Relaxed structures: Si0.53125Ge0.46875/Ge on Si0.75Ge0.25(001)

Each layer is strained to the substrate's lattice, and an alloy is one quasirandom cell.

A superlattice of the two layers (Ge69Si27), relaxed in r2SCAN:
96
Lattice="7.7584 0 0 0 7.7584 0 0 0 33.9824" pbc="T T T"
Ge 0.024 0.006 0.721
Ge 0.023 3.872 0.72
Si 3.856 3.886 0.706
Si 3.857 7.751 0.717
Si 1.974 3.879 2.096
Ge 5.782 3.879 2.111
Si 1.968 7.757 2.105
Ge 5.789 7.757 2.121
Si 1.978 1.943 3.443
Si 1.928 5.813 3.444
Si 5.782 1.943 3.504
Si 5.832 5.813 3.504
Ge 0.016 1.966 4.825
Si 0.017 5.792 4.822
Si 3.863 1.941 4.856
Ge 3.864 5.818 4.861
Si 3.849 0.029 6.224
Si 0.031 3.908 6.223
Si 3.85 3.851 6.225
Ge 0.031 7.727 6.223
Si 1.968 0.001 7.61
Ge 5.788 0.001 7.611
Si 1.944 3.879 7.588
Ge 5.815 3.879 7.587
Ge 1.923 1.944 8.99
Ge 1.984 5.815 8.99
Ge 5.837 1.945 9.051
Ge 5.774 5.814 9.051
Si 0.019 1.94 10.415
Ge 0.017 5.819 10.413
Ge 3.861 1.945 10.468
Si 3.859 5.813 10.466
Ge 0.033 0.03 11.827
Ge 0.033 3.849 11.829
Si 3.848 3.907 11.835
Si 3.848 7.73 11.829
Si 1.967 3.879 13.232
Ge 5.791 3.879 13.223
Si 1.966 7.757 13.23
Ge 5.793 7.757 13.222
Si 1.982 1.939 14.574
Si 5.78 1.939 14.611
Si 1.918 5.819 14.574
Si 5.844 5.819 14.611
Ge 0.009 1.941 15.937
Si 3.873 1.939 15.97
Si 0.009 5.819 15.951
Ge 3.874 5.82 15.957
Ge 3.874 0.023 17.382
Ge 0.006 3.903 17.369
Ge 3.874 3.856 17.381
Ge 0.006 7.737 17.367
Ge 1.936 0.001 18.825
Ge 5.823 0.001 18.816
Ge 1.938 3.879 18.827
Ge 5.822 3.879 18.817
Ge 1.935 1.939 20.27
Ge 5.823 1.939 20.264
Ge 1.941 5.82 20.269
Ge 5.818 5.82 20.264
Ge 0 1.94 21.716
Ge 3.88 1.94 21.71
Ge 0 5.819 21.712
Ge 3.88 5.818 21.713
Ge 3.88 0.001 23.158
Ge 3.88 3.878 23.158
Ge 7.757 3.88 23.159
Ge 7.757 7.758 23.159
Ge 1.939 0 24.604
Ge 5.819 0 24.604
Ge 1.939 3.879 24.604
Ge 5.819 3.879 24.604
Ge 5.82 1.94 26.049
Ge 5.819 5.819 26.049
Ge 1.938 1.94 26.05
Ge 1.938 5.819 26.05
Ge 3.88 1.94 27.493
Ge 7.756 1.94 27.498
Ge 3.88 5.819 27.493
Ge 7.756 5.819 27.498
Ge 3.88 0 28.937
Ge 7.757 0 28.945
Ge 3.88 3.879 28.938
Ge 7.757 3.879 28.946
Ge 1.943 -0.001 30.383
Ge 5.813 -0.001 30.391
Ge 1.944 3.879 30.385
Ge 5.813 3.879 30.393
Ge 1.952 1.938 31.826
Ge 5.804 1.939 31.84
Ge 1.945 5.82 31.827
Ge 5.812 5.819 31.841
Ge 0.005 1.939 33.254
Ge 3.871 1.937 33.307
Ge 0.006 5.819 33.267
Ge 3.871 5.821 33.297
